Relaxed structures from a DFT study of B on C's site at the threading edge (a-type) dislocation in SiC (P63mc)

They can include metastable forms and reference structures, such as a clean host or a free molecule. Learned potentials proposed many of the starting structures, and made any amorphous part.

The defect in the perfect supercell (BC239Si240, net moment 1 μB), relaxed in r2SCAN:
480
Lattice="15.3883 -15.992 0 15.3883 15.992 0 0 0 10.0766" pbc="T T T"
Si 4.621 -2.667 -0.001
Si 6.162 -0.001 -0.001
Si 4.618 2.662 0
C 13.827 -13.308 1.887
C 16.927 -13.335 1.885
C 12.301 -10.653 1.887
C 15.384 -10.663 1.887
C 18.465 -10.665 1.887
C 7.694 -7.996 1.887
C 10.77 -7.993 1.887
C 13.849 -7.996 1.887
C 16.927 -7.998 1.887
C 20.004 -7.998 1.887
C 6.16 -5.334 1.887
C 9.235 -5.331 1.887
C 12.312 -5.331 1.887
C 15.389 -5.332 1.887
C 18.465 -5.332 1.887
C 21.542 -5.332 1.887
C 24.62 -5.33 1.887
C 4.63 -2.671 1.887
C 7.702 -2.666 1.888
C 10.776 -2.665 1.887
C 13.851 -2.666 1.887
C 16.927 -2.666 1.887
C 20.003 -2.666 1.887
C 23.079 -2.665 1.887
C 26.156 -2.662 1.886
B 0.03 -0.024 1.863
C 3.124 -0.005 1.887
C 6.176 -0.001 1.887
C 9.242 0 1.887
C 12.314 0.001 1.887
C 15.389 0 1.887
C 18.463 0 1.887
C 21.536 0 1.887
C 24.604 0.002 1.886
C 27.662 0.009 1.886
C 4.619 2.664 1.889
C 7.697 2.666 1.887
C 10.774 2.667 1.887
C 13.85 2.667 1.887
C 16.926 2.666 1.887
C 20.001 2.666 1.887
C 23.076 2.667 1.887
C 26.147 2.671 1.888
C 6.156 5.33 1.888
C 9.234 5.332 1.887
C 12.311 5.333 1.887
C 15.388 5.332 1.887
C 18.465 5.331 1.887
C 21.542 5.33 1.887
C 24.616 5.333 1.887
C 7.694 7.996 1.887
C 10.773 7.998 1.887
C 13.85 7.999 1.887
C 16.928 7.996 1.887
C 20.007 7.992 1.887
C 18.476 10.649 1.886
C 12.312 10.664 1.885
C 15.39 10.665 1.888
C 13.854 13.331 1.883
C 16.953 13.297 1.886
Si 13.836 -11.537 2.519
Si 16.923 -11.548 2.521
Si 9.231 -8.883 2.519
Si 12.307 -8.879 2.519
Si 15.387 -8.884 2.519
Si 18.464 -8.886 2.519
Si 21.544 -8.886 2.518
Si 7.697 -6.22 2.518
Si 10.773 -6.218 2.519
Si 13.85 -6.219 2.519
Si 16.927 -6.22 2.518
Si 20.004 -6.22 2.518
Si 23.082 -6.219 2.518
Si 6.164 -3.557 2.518
Si 9.238 -3.554 2.519
Si 12.313 -3.554 2.518
Si 15.389 -3.554 2.518
Si 18.465 -3.555 2.518
Si 21.541 -3.555 2.518
Si 24.617 -3.553 2.518
Si 1.594 -0.91 2.536
Si 4.643 -0.892 2.517
Si 7.706 -0.889 2.519
Si 10.777 -0.888 2.518
Si 13.851 -0.888 2.518
Si 16.926 -0.889 2.518
Si 20 -0.889 2.518
Si 23.072 -0.888 2.518
Si 26.136 -0.885 2.518
Si 29.174 -0.875 2.549
Si 3.081 1.765 2.521
Si 6.16 1.775 2.518
Si 9.236 1.777 2.518
Si 12.312 1.778 2.518
Si 15.388 1.777 2.518
Si 18.463 1.777 2.518
Si 21.538 1.777 2.518
Si 24.612 1.779 2.518
Si 27.681 1.785 2.521
Si 4.617 4.439 2.519
Si 7.695 4.442 2.518
Si 10.773 4.443 2.518
Si 13.85 4.443 2.518
Si 16.926 4.443 2.518
Si 20.003 4.443 2.518
Si 23.079 4.443 2.518
Si 26.153 4.446 2.519
Si 9.233 7.109 2.518
Si 12.312 7.11 2.518
Si 15.389 7.109 2.518
Si 18.466 7.108 2.518
Si 21.544 7.106 2.518
Si 10.771 9.775 2.519
Si 13.852 9.776 2.518
Si 16.931 9.774 2.518
Si 20.011 9.767 2.518
Si 12.304 12.442 2.519
Si 15.399 12.447 2.519
Si 18.483 12.424 2.517
Si 15.353 -14.171 2.558
C 15.381 -14.197 4.435
C 13.844 -11.545 4.412
C 16.927 -11.549 4.411
C 9.233 -8.884 4.413
C 12.309 -8.883 4.413
C 15.388 -8.885 4.413
C 18.466 -8.886 4.413
C 21.544 -8.885 4.413
C 7.697 -6.22 4.413
C 10.773 -6.219 4.413
C 13.85 -6.22 4.413
C 16.927 -6.221 4.413
C 20.004 -6.22 4.413
C 23.082 -6.219 4.413
C 6.162 -3.556 4.413
C 9.237 -3.555 4.413
C 12.313 -3.554 4.413
C 15.389 -3.555 4.413
C 18.465 -3.555 4.413
C 21.542 -3.555 4.413
C 24.619 -3.553 4.412
C 1.563 -0.9 4.435
C 4.629 -0.892 4.412
C 7.702 -0.889 4.413
C 10.776 -0.889 4.413
C 13.851 -0.889 4.413
C 16.926 -0.889 4.413
C 20.002 -0.889 4.413
C 23.077 -0.889 4.413
C 26.151 -0.887 4.411
C 29.217 -0.889 4.431
C 3.078 1.773 4.415
C 6.158 1.776 4.413
C 9.235 1.777 4.413
C 12.312 1.777 4.413
C 15.388 1.777 4.413
C 18.464 1.777 4.413
C 21.54 1.777 4.413
C 24.616 1.778 4.413
C 27.692 1.78 4.415
C 4.617 4.441 4.413
C 7.695 4.442 4.413
C 10.773 4.443 4.413
C 13.85 4.443 4.413
C 16.926 4.443 4.413
C 20.003 4.442 4.413
C 23.08 4.442 4.413
C 26.157 4.444 4.413
C 9.233 7.108 4.413
C 12.311 7.109 4.413
C 15.389 7.109 4.413
C 18.466 7.108 4.413
C 21.544 7.106 4.413
C 10.772 9.774 4.412
C 13.851 9.775 4.412
C 16.929 9.774 4.413
C 20.009 9.77 4.413
C 12.308 12.439 4.41
C 15.392 12.443 4.413
C 18.476 12.432 4.411
Si 13.84 -13.319 5.046
Si 16.932 -13.325 5.041
Si 12.306 -10.659 5.038
Si 15.386 -10.662 5.038
Si 18.468 -10.663 5.037
Si 7.694 -7.996 5.037
Si 10.771 -7.995 5.037
Si 13.849 -7.996 5.037
Si 16.927 -7.997 5.037
Si 20.005 -7.997 5.037
Si 6.159 -5.332 5.037
Si 9.235 -5.331 5.037
Si 12.312 -5.331 5.037
Si 15.389 -5.331 5.037
Si 18.466 -5.332 5.037
Si 21.543 -5.331 5.037
Si 24.621 -5.33 5.037
Si 4.624 -2.668 5.036
Si 7.699 -2.666 5.037
Si 10.775 -2.666 5.037
Si 13.851 -2.666 5.037
Si 16.927 -2.666 5.037
Si 20.003 -2.666 5.037
Si 23.08 -2.665 5.037
Si 26.157 -2.664 5.036
Si 0.008 -0.006 5.025
Si 3.091 -0.008 5.042
Si 6.162 -0.002 5.038
Si 9.238 0 5.037
Si 12.313 0 5.037
Si 15.388 0 5.037
Si 18.464 0 5.037
Si 21.539 0 5.037
Si 24.614 0.002 5.038
Si 27.686 0.003 5.044
Si 4.618 2.662 5.037
Si 7.696 2.665 5.037
Si 10.773 2.666 5.037
Si 13.85 2.666 5.037
Si 16.926 2.666 5.037
Si 20.002 2.666 5.037
Si 23.078 2.666 5.037
Si 26.154 2.668 5.039
Si 6.156 5.33 5.037
Si 9.234 5.331 5.037
Si 12.311 5.332 5.037
Si 15.388 5.332 5.037
Si 18.465 5.331 5.037
Si 21.542 5.331 5.037
Si 24.618 5.332 5.037
Si 7.694 7.996 5.037
Si 10.772 7.997 5.037
Si 13.85 7.998 5.036
Si 16.928 7.997 5.036
Si 20.006 7.995 5.037
Si 12.311 10.662 5.036
Si 15.391 10.664 5.036
Si 18.471 10.659 5.037
Si 13.848 13.324 5.037
Si 16.94 13.322 5.04
C 13.843 -13.32 6.925
C 16.929 -13.323 6.923
C 12.307 -10.66 6.926
C 15.387 -10.662 6.926
C 18.466 -10.663 6.926
C 7.694 -7.996 6.926
C 10.771 -7.995 6.926
C 13.849 -7.997 6.926
C 16.927 -7.997 6.926
C 20.005 -7.997 6.926
C 6.158 -5.332 6.926
C 9.235 -5.331 6.926
C 12.312 -5.331 6.926
C 15.389 -5.332 6.926
C 18.466 -5.332 6.926
C 21.543 -5.331 6.925
C 24.621 -5.33 6.925
C 4.622 -2.667 6.926
C 7.698 -2.666 6.926
C 10.774 -2.665 6.926
C 13.851 -2.666 6.926
C 16.927 -2.666 6.926
C 20.003 -2.666 6.925
C 23.081 -2.665 6.925
C 26.158 -2.664 6.925
C 0.001 -0.001 6.915
C 3.09 -0.002 6.924
C 6.162 0 6.926
C 9.237 0 6.926
C 12.313 0 6.926
C 15.389 0 6.926
C 18.464 0 6.925
C 21.54 0 6.925
C 24.616 0.001 6.926
C 27.689 0.002 6.924
C 4.619 2.665 6.926
C 7.696 2.666 6.926
C 10.773 2.666 6.926
C 13.85 2.666 6.925
C 16.926 2.666 6.925
C 20.003 2.666 6.925
C 23.079 2.666 6.926
C 26.155 2.667 6.926
C 6.156 5.33 6.926
C 9.234 5.331 6.926
C 12.311 5.332 6.925
C 15.388 5.332 6.925
C 18.465 5.331 6.925
C 21.542 5.331 6.926
C 24.619 5.332 6.926
C 7.694 7.996 6.926
C 10.772 7.997 6.925
C 13.85 7.997 6.925
C 16.928 7.996 6.925
C 20.006 7.995 6.925
C 12.31 10.662 6.925
C 15.39 10.662 6.925
C 18.47 10.659 6.926
C 13.846 13.324 6.92
C 16.936 13.319 6.922
Si 1.549 0.887 7.541
Si 29.231 0.891 7.543
Si 15.393 14.206 7.539
Si 12.305 -12.436 7.56
Si 15.387 -12.441 7.556
Si 18.468 -12.44 7.558
Si 10.769 -9.772 7.557
Si 13.848 -9.774 7.557
Si 16.927 -9.775 7.557
Si 20.005 -9.774 7.557
Si 9.233 -7.107 7.557
Si 12.31 -7.108 7.557
Si 15.388 -7.108 7.557
Si 18.466 -7.109 7.557
Si 21.543 -7.108 7.556
Si 4.619 -4.443 7.557
Si 7.696 -4.442 7.557
Si 10.773 -4.442 7.557
Si 13.85 -4.443 7.557
Si 16.927 -4.443 7.557
Si 20.004 -4.443 7.556
Si 23.081 -4.442 7.556
Si 26.16 -4.441 7.556
Si 3.082 -1.779 7.556
Si 6.159 -1.778 7.557
Si 9.236 -1.777 7.557
Si 12.312 -1.777 7.557
Si 15.389 -1.777 7.557
Si 18.465 -1.777 7.556
Si 21.542 -1.777 7.556
Si 24.619 -1.776 7.556
Si 27.698 -1.775 7.554
Si 4.623 0.887 7.559
Si 7.699 0.888 7.557
Si 10.775 0.889 7.557
Si 13.85 0.889 7.556
Si 16.926 0.889 7.556
Si 20.002 0.889 7.556
Si 23.078 0.889 7.557
Si 26.154 0.891 7.559
Si 6.157 3.553 7.557
Si 9.234 3.554 7.557
Si 12.311 3.555 7.556
Si 15.388 3.555 7.556
Si 18.464 3.554 7.556
Si 21.541 3.554 7.557
Si 24.617 3.555 7.557
Si 7.694 6.219 7.557
Si 10.772 6.22 7.556
Si 13.85 6.221 7.556
Si 16.927 6.22 7.556
Si 20.004 6.219 7.556
Si 23.081 6.22 7.557
Si 9.233 8.885 7.556
Si 12.311 8.886 7.556
Si 15.389 8.886 7.556
Si 18.468 8.883 7.556
Si 21.544 8.884 7.557
Si 13.851 11.55 7.556
Si 16.931 11.547 7.558
C 27.698 -1.774 9.45
C 1.557 0.892 9.42
C 29.223 0.895 9.42
C 15.393 14.194 9.416
C 12.305 -12.436 9.453
C 15.386 -12.441 9.451
C 18.466 -12.44 9.453
C 10.769 -9.771 9.451
C 13.848 -9.774 9.452
C 16.926 -9.775 9.452
C 20.004 -9.774 9.452
C 9.233 -7.107 9.451
C 12.31 -7.108 9.452
C 15.388 -7.109 9.451
C 18.465 -7.109 9.451
C 21.543 -7.108 9.451
C 4.62 -4.444 9.451
C 7.697 -4.442 9.451
C 10.774 -4.442 9.451
C 13.85 -4.443 9.451
C 16.927 -4.443 9.451
C 20.004 -4.443 9.451
C 23.081 -4.442 9.451
C 26.159 -4.441 9.45
C 3.083 -1.779 9.451
C 6.16 -1.777 9.451
C 9.237 -1.777 9.451
C 12.313 -1.776 9.451
C 15.389 -1.777 9.451
C 18.465 -1.777 9.451
C 21.542 -1.777 9.451
C 24.619 -1.776 9.451
C 4.625 0.888 9.452
C 7.7 0.889 9.451
C 10.775 0.89 9.451
C 13.851 0.89 9.451
C 16.926 0.889 9.451
C 20.002 0.889 9.451
C 23.077 0.89 9.451
C 26.152 0.891 9.452
C 6.157 3.553 9.452
C 9.235 3.555 9.451
C 12.312 3.555 9.451
C 15.388 3.555 9.451
C 18.464 3.554 9.451
C 21.54 3.554 9.451
C 24.616 3.555 9.451
C 7.694 6.219 9.451
C 10.772 6.221 9.451
C 13.85 6.221 9.451
C 16.927 6.22 9.451
C 20.004 6.218 9.451
C 23.08 6.22 9.451
C 9.233 8.885 9.451
C 12.311 8.886 9.451
C 15.389 8.886 9.451
C 18.468 8.882 9.45
C 21.544 8.884 9.451
C 16.932 11.545 9.451
C 13.85 11.551 9.451
Si 15.388 15.987 10.019
Si 13.845 -13.332 10.07
Si 16.923 -13.338 10.07
Si 12.306 -10.66 10.075
Si 15.386 -10.665 10.074
Si 18.465 -10.665 10.074
Si 7.694 -7.996 10.075
Si 10.771 -7.995 10.075
Si 13.849 -7.997 10.075
Si 16.926 -7.998 10.075
Si 20.004 -7.997 10.075
Si 6.158 -5.332 10.075
Si 9.234 -5.33 10.075
Si 12.311 -5.331 10.075
Si 15.388 -5.331 10.075
Si 18.465 -5.332 10.075
Si 21.543 -5.331 10.075
Si 24.621 -5.33 10.074
Si 7.698 -2.666 10.075
Si 10.774 -2.665 10.075
Si 13.851 -2.665 10.075
Si 16.927 -2.666 10.075
Si 20.003 -2.666 10.075
Si 23.081 -2.665 10.074
Si 26.16 -2.663 10.073
Si 3.082 -0.002 10.075
Si 9.238 0 10.075
Si 12.313 0.001 10.075
Si 15.388 0 10.075
Si 18.464 0 10.075
Si 21.54 0.001 10.075
Si 24.615 0.002 10.074
Si 27.697 0.005 10.069
Si 7.696 2.665 10.075
Si 10.773 2.666 10.075
Si 13.85 2.666 10.075
Si 16.926 2.666 10.075
Si 20.002 2.666 10.075
Si 23.078 2.666 10.075
Si 26.154 2.667 10.075
Si 6.155 5.33 10.075
Si 9.234 5.331 10.075
Si 12.311 5.332 10.075
Si 15.388 5.332 10.075
Si 18.465 5.331 10.075
Si 21.542 5.331 10.075
Si 24.618 5.332 10.075
Si 7.694 7.996 10.075
Si 10.772 7.997 10.074
Si 13.85 7.998 10.075
Si 16.928 7.997 10.075
Si 20.006 7.995 10.075
Si 12.311 10.664 10.073
Si 15.391 10.664 10.075
Si 18.47 10.658 10.075
Si 13.855 13.334 10.068
Si 16.931 13.326 10.074

The defect in the perfect supercell (BC239Si240, net moment 1 μB), relaxed in r2SCAN:
480
Lattice="15.3883 -15.992 0 15.3883 15.992 0 0 0 10.0766" pbc="T T T"
Si 13.833 -13.324 -0.001
Si 12.304 -10.659 0
Si 15.381 -10.652 0.005
Si 18.465 -10.658 0.005
Si 10.77 -7.996 -0.001
Si 13.847 -7.994 0.001
Si 16.927 -7.996 0.001
Si 20.004 -7.997 0.001
Si 12.312 -5.331 -0.001
Si 15.389 -5.331 0
Si 18.466 -5.332 0
Si 21.542 -5.332 -0.001
Si 13.852 -2.666 -0.001
Si 16.927 -2.666 -0.001
Si 20.003 -2.666 -0.001
Si 3.143 0.002 0.02
Si 30.706 0.019 0.024
Si 6.159 5.329 0
Si 24.617 5.331 -0.001
Si 7.695 7.995 -0.001
Si 16.91 -13.283 0.054
C 13.842 -13.325 1.887
C 16.924 -13.314 1.921
C 12.307 -10.661 1.889
C 15.385 -10.66 1.891
C 18.466 -10.662 1.891
C 7.694 -7.996 1.887
C 10.771 -7.996 1.888
C 13.848 -7.996 1.889
C 16.927 -7.998 1.89
C 20.005 -7.998 1.889
C 6.159 -5.332 1.886
C 9.236 -5.332 1.887
C 12.312 -5.331 1.888
C 15.389 -5.332 1.889
C 18.466 -5.333 1.889
C 21.543 -5.332 1.888
C 24.62 -5.331 1.887
C 4.625 -2.668 1.884
C 7.701 -2.667 1.887
C 10.776 -2.666 1.887
C 13.852 -2.666 1.888
C 16.928 -2.666 1.888
C 20.003 -2.667 1.888
C 23.079 -2.666 1.887
C 26.156 -2.666 1.887
C 3.102 -0.007 1.91
C 6.169 -0.002 1.886
C 9.242 -0.001 1.887
C 12.316 0 1.887
C 15.39 0 1.888
C 18.465 0 1.888
C 21.54 0 1.888
C 24.613 0 1.887
C 27.687 0 1.886
C 30.757 -0.001 1.908
C 4.621 2.664 1.887
C 7.699 2.665 1.887
C 10.775 2.666 1.887
C 13.851 2.666 1.887
C 16.927 2.666 1.887
C 20.003 2.666 1.887
C 23.078 2.666 1.887
C 26.154 2.666 1.888
C 6.157 5.33 1.889
C 9.235 5.331 1.888
C 12.312 5.332 1.887
C 15.389 5.333 1.887
C 18.465 5.332 1.887
C 21.542 5.332 1.887
C 24.619 5.331 1.888
C 7.694 7.995 1.888
C 10.772 7.996 1.887
C 13.85 7.998 1.886
C 16.927 7.999 1.886
C 20.005 7.998 1.886
C 12.309 10.662 1.886
C 15.389 10.665 1.885
C 18.467 10.665 1.885
C 13.845 13.327 1.884
C 16.928 13.332 1.881
Si 15.378 -14.213 2.527
Si 13.845 -11.549 2.521
Si 16.925 -11.537 2.534
Si 9.232 -8.885 2.519
Si 12.309 -8.884 2.52
Si 15.386 -8.883 2.523
Si 18.467 -8.884 2.522
Si 21.545 -8.886 2.52
Si 7.696 -6.22 2.518
Si 10.773 -6.22 2.519
Si 13.85 -6.219 2.52
Si 16.927 -6.22 2.521
Si 20.005 -6.22 2.52
Si 23.082 -6.22 2.519
Si 6.161 -3.556 2.517
Si 9.238 -3.555 2.518
Si 12.313 -3.554 2.519
Si 15.39 -3.555 2.519
Si 18.465 -3.555 2.519
Si 21.542 -3.555 2.519
Si 24.618 -3.555 2.518
Si 1.542 -0.883 2.51
Si 4.634 -0.894 2.523
Si 7.704 -0.89 2.518
Si 10.778 -0.889 2.519
Si 13.852 -0.889 2.519
Si 16.927 -0.889 2.519
Si 20.002 -0.889 2.519
Si 23.077 -0.889 2.519
Si 26.151 -0.889 2.519
Si 29.221 -0.892 2.523
Si 3.085 1.774 2.523
Si 6.161 1.774 2.518
Si 9.238 1.776 2.518
Si 12.314 1.777 2.518
Si 15.389 1.777 2.518
Si 18.465 1.777 2.518
Si 21.54 1.777 2.518
Si 24.616 1.777 2.519
Si 27.692 1.777 2.519
Si 4.619 4.439 2.521
Si 7.697 4.441 2.519
Si 10.774 4.442 2.518
Si 13.851 4.443 2.518
Si 16.927 4.444 2.518
Si 20.003 4.443 2.518
Si 23.08 4.443 2.518
Si 26.157 4.442 2.519
Si 9.234 7.107 2.519
Si 12.312 7.109 2.518
Si 15.389 7.11 2.518
Si 18.466 7.11 2.517
Si 21.543 7.109 2.518
Si 10.771 9.773 2.518
Si 13.85 9.775 2.517
Si 16.928 9.777 2.516
Si 20.006 9.775 2.517
Si 12.307 12.438 2.517
Si 15.389 12.443 2.514
Si 18.469 12.443 2.514
C 15.383 -14.214 4.413
C 13.848 -11.55 4.416
C 16.926 -11.54 4.418
C 9.233 -8.885 4.413
C 12.31 -8.885 4.415
C 15.387 -8.884 4.416
C 18.467 -8.885 4.416
C 21.544 -8.886 4.414
C 7.697 -6.221 4.412
C 10.774 -6.22 4.413
C 13.85 -6.22 4.414
C 16.927 -6.221 4.415
C 20.005 -6.221 4.415
C 23.082 -6.221 4.413
C 6.162 -3.557 4.411
C 9.238 -3.556 4.412
C 12.314 -3.555 4.413
C 15.39 -3.556 4.414
C 18.465 -3.556 4.414
C 21.542 -3.556 4.413
C 24.618 -3.555 4.413
C 1.539 -0.887 4.403
C 4.635 -0.896 4.408
C 7.703 -0.891 4.412
C 10.777 -0.89 4.413
C 13.852 -0.89 4.413
C 16.927 -0.89 4.413
C 20.003 -0.89 4.413
C 23.078 -0.89 4.413
C 26.152 -0.89 4.412
C 29.222 -0.894 4.407
C 3.081 1.777 4.412
C 6.159 1.775 4.413
C 9.236 1.776 4.413
C 12.313 1.777 4.413
C 15.389 1.777 4.413
C 18.465 1.777 4.413
C 21.541 1.776 4.413
C 24.617 1.776 4.413
C 27.695 1.776 4.414
C 4.617 4.441 4.415
C 7.696 4.441 4.414
C 10.774 4.442 4.413
C 13.851 4.443 4.413
C 16.927 4.443 4.413
C 20.004 4.443 4.413
C 23.081 4.442 4.413
C 26.158 4.442 4.414
C 9.233 7.107 4.413
C 12.311 7.108 4.412
C 15.389 7.109 4.412
C 18.466 7.109 4.412
C 21.543 7.108 4.413
C 10.771 9.772 4.412
C 13.85 9.775 4.412
C 16.928 9.776 4.411
C 20.006 9.774 4.412
C 12.307 12.437 4.412
C 15.388 12.441 4.41
C 18.468 12.441 4.41
Si 13.847 -13.328 5.04
Si 16.927 -13.325 5.026
Si 12.309 -10.662 5.039
Si 15.386 -10.661 5.042
Si 18.468 -10.662 5.042
Si 7.694 -7.996 5.037
Si 10.771 -7.997 5.038
Si 13.848 -7.996 5.039
Si 16.927 -7.998 5.04
Si 20.006 -7.998 5.039
Si 6.158 -5.332 5.036
Si 9.235 -5.332 5.037
Si 12.312 -5.331 5.038
Si 15.389 -5.332 5.038
Si 18.466 -5.332 5.038
Si 21.543 -5.332 5.038
Si 24.62 -5.332 5.037
Si 4.624 -2.667 5.035
Si 7.7 -2.667 5.036
Si 10.776 -2.666 5.037
Si 13.851 -2.666 5.037
Si 16.928 -2.666 5.038
Si 20.003 -2.667 5.037
Si 23.08 -2.666 5.037
Si 26.156 -2.666 5.036
Si 3.091 -0.008 5.018
Si 6.164 -0.004 5.037
Si 9.239 -0.001 5.037
Si 12.314 -0.001 5.037
Si 15.39 0 5.037
Si 18.465 0 5.037
Si 21.54 -0.001 5.037
Si 24.616 -0.001 5.037
Si 27.691 -0.002 5.037
Si 30.766 -0.006 5.018
Si 4.618 2.662 5.039
Si 7.697 2.663 5.037
Si 10.774 2.665 5.037
Si 13.851 2.666 5.037
Si 16.927 2.666 5.037
Si 20.003 2.666 5.037
Si 23.079 2.665 5.037
Si 26.157 2.665 5.038
Si 6.157 5.329 5.038
Si 9.234 5.33 5.037
Si 12.312 5.331 5.037
Si 15.389 5.332 5.036
Si 18.465 5.332 5.036
Si 21.542 5.331 5.037
Si 24.62 5.33 5.037
Si 7.695 7.995 5.037
Si 10.772 7.996 5.037
Si 13.85 7.998 5.036
Si 16.928 7.999 5.035
Si 20.005 7.998 5.036
Si 12.31 10.661 5.036
Si 15.389 10.665 5.034
Si 18.467 10.665 5.035
Si 13.845 13.326 5.035
Si 16.928 13.332 5.032
C 13.846 -13.328 6.929
C 16.925 -13.318 6.903
C 12.308 -10.662 6.927
C 15.386 -10.664 6.931
C 18.466 -10.666 6.931
C 7.695 -7.997 6.925
C 10.772 -7.997 6.926
C 13.849 -7.997 6.928
C 16.927 -7.999 6.928
C 20.005 -7.999 6.928
C 6.159 -5.332 6.924
C 9.236 -5.332 6.925
C 12.312 -5.332 6.926
C 15.389 -5.333 6.927
C 18.466 -5.333 6.927
C 21.543 -5.333 6.926
C 24.62 -5.332 6.925
C 4.624 -2.669 6.923
C 7.701 -2.667 6.924
C 10.776 -2.667 6.925
C 13.852 -2.667 6.926
C 16.928 -2.667 6.926
C 20.003 -2.667 6.926
C 23.079 -2.667 6.926
C 26.156 -2.666 6.925
C 3.1 -0.013 6.886
C 6.166 -0.003 6.923
C 9.241 -0.001 6.925
C 12.315 -0.001 6.925
C 15.39 0 6.926
C 18.465 -0.001 6.926
C 21.54 -0.001 6.926
C 24.615 -0.001 6.925
C 27.69 -0.001 6.924
C 30.756 -0.01 6.887
C 4.618 2.662 6.928
C 7.698 2.664 6.926
C 10.775 2.665 6.926
C 13.851 2.666 6.925
C 16.927 2.666 6.925
C 20.003 2.666 6.926
C 23.079 2.665 6.926
C 26.156 2.665 6.926
C 6.157 5.329 6.927
C 9.235 5.33 6.926
C 12.312 5.332 6.925
C 15.389 5.332 6.925
C 18.465 5.332 6.925
C 21.542 5.331 6.925
C 24.619 5.33 6.926
C 7.694 7.995 6.926
C 10.772 7.996 6.925
C 13.85 7.998 6.925
C 16.927 7.998 6.924
C 20.005 7.997 6.925
C 12.309 10.661 6.925
C 15.389 10.664 6.923
C 18.467 10.664 6.924
C 13.845 13.325 6.924
C 16.929 13.33 6.922
Si 3.085 -1.774 7.549
Si 1.542 0.862 7.497
Si 15.386 14.221 7.547
Si 18.461 -12.45 7.557
Si 12.307 -12.439 7.558
Si 15.391 -12.447 7.558
Si 10.77 -9.773 7.557
Si 13.847 -9.775 7.559
Si 16.927 -9.777 7.559
Si 20.006 -9.777 7.558
Si 9.233 -7.108 7.557
Si 12.31 -7.108 7.558
Si 15.388 -7.11 7.558
Si 18.466 -7.11 7.558
Si 21.544 -7.11 7.558
Si 4.62 -4.443 7.555
Si 7.697 -4.443 7.556
Si 10.774 -4.443 7.557
Si 13.851 -4.443 7.557
Si 16.927 -4.444 7.558
Si 20.004 -4.444 7.557
Si 23.081 -4.443 7.557
Si 26.158 -4.443 7.556
Si 6.162 -1.779 7.554
Si 9.238 -1.778 7.556
Si 12.314 -1.777 7.557
Si 15.39 -1.777 7.557
Si 18.465 -1.777 7.557
Si 21.541 -1.778 7.557
Si 24.617 -1.778 7.556
Si 27.695 -1.777 7.554
Si 4.622 0.88 7.552
Si 7.702 0.886 7.556
Si 10.777 0.888 7.556
Si 13.852 0.889 7.557
Si 16.927 0.889 7.557
Si 20.002 0.889 7.557
Si 23.077 0.888 7.557
Si 26.152 0.888 7.556
Si 29.233 0.883 7.552
Si 6.157 3.55 7.558
Si 9.236 3.553 7.557
Si 12.313 3.555 7.556
Si 15.389 3.555 7.556
Si 18.465 3.555 7.556
Si 21.541 3.555 7.557
Si 24.618 3.554 7.557
Si 7.695 6.217 7.557
Si 10.773 6.219 7.556
Si 13.851 6.221 7.556
Si 16.927 6.222 7.556
Si 20.004 6.221 7.556
Si 23.081 6.219 7.557
Si 9.233 8.884 7.557
Si 12.311 8.885 7.556
Si 15.389 8.888 7.555
Si 18.466 8.887 7.555
Si 21.545 8.884 7.556
Si 13.849 11.551 7.554
Si 16.928 11.555 7.554
C 4.623 -4.447 9.449
C 3.097 -1.787 9.445
C 6.168 -1.779 9.449
C 27.69 -1.776 9.45
B 1.552 0.862 9.427
C 4.668 0.886 9.448
C 29.188 0.893 9.448
C 15.389 8.889 9.45
C 18.466 8.888 9.45
C 13.848 11.552 9.449
C 16.928 11.559 9.449
C 15.382 14.22 9.444
C 12.299 -12.434 9.452
C 15.374 -12.43 9.455
C 18.467 -12.444 9.454
C 10.768 -9.771 9.452
C 13.843 -9.77 9.454
C 16.925 -9.776 9.455
C 20.006 -9.776 9.453
C 9.233 -7.108 9.451
C 12.31 -7.107 9.452
C 15.388 -7.109 9.453
C 18.466 -7.11 9.453
C 21.543 -7.11 9.452
C 7.699 -4.444 9.45
C 10.774 -4.443 9.451
C 13.851 -4.443 9.452
C 16.927 -4.443 9.452
C 20.004 -4.444 9.452
C 23.08 -4.444 9.451
C 26.157 -4.443 9.451
C 9.241 -1.778 9.451
C 12.315 -1.777 9.451
C 15.39 -1.777 9.452
C 18.465 -1.777 9.452
C 21.54 -1.777 9.452
C 24.615 -1.777 9.451
C 7.717 0.889 9.45
C 10.782 0.889 9.451
C 13.854 0.89 9.451
C 16.928 0.889 9.451
C 20.001 0.889 9.451
C 23.073 0.889 9.451
C 26.138 0.89 9.45
C 6.161 3.554 9.452
C 9.238 3.555 9.451
C 12.314 3.556 9.451
C 15.389 3.556 9.451
C 18.465 3.556 9.451
C 21.54 3.555 9.451
C 24.614 3.555 9.451
C 7.696 6.219 9.452
C 10.774 6.22 9.451
C 13.851 6.222 9.451
C 16.927 6.222 9.45
C 20.003 6.221 9.451
C 23.08 6.22 9.451
C 9.233 8.884 9.451
C 12.311 8.886 9.45
C 21.545 8.883 9.45
Si 7.694 -7.996 10.075
Si 6.16 -5.333 10.074
Si 9.236 -5.332 10.075
Si 24.62 -5.332 10.075
Si 4.631 -2.67 10.073
Si 7.703 -2.667 10.074
Si 10.777 -2.666 10.075
Si 23.078 -2.667 10.075
Si 26.154 -2.666 10.074
Si 6.185 -0.002 10.073
Si 9.247 0 10.075
Si 12.317 0 10.075
Si 15.39 0 10.075
Si 18.464 0 10.075
Si 21.538 0 10.075
Si 24.608 0 10.075
Si 27.669 0.002 10.074
Si 4.626 2.658 10.075
Si 7.701 2.664 10.075
Si 10.777 2.666 10.075
Si 13.852 2.667 10.075
Si 16.927 2.667 10.075
Si 20.002 2.667 10.075
Si 23.077 2.666 10.075
Si 26.15 2.666 10.075
Si 9.236 5.331 10.075
Si 12.313 5.332 10.075
Si 15.389 5.333 10.075
Si 18.465 5.333 10.075
Si 21.541 5.332 10.075
Si 10.772 7.997 10.075
Si 13.851 7.999 10.074
Si 16.928 8 10.074
Si 20.004 7.998 10.074
Si 12.309 10.663 10.075
Si 15.39 10.668 10.073
Si 18.467 10.667 10.073
Si 13.839 13.33 10.074
Si 16.932 13.344 10.07
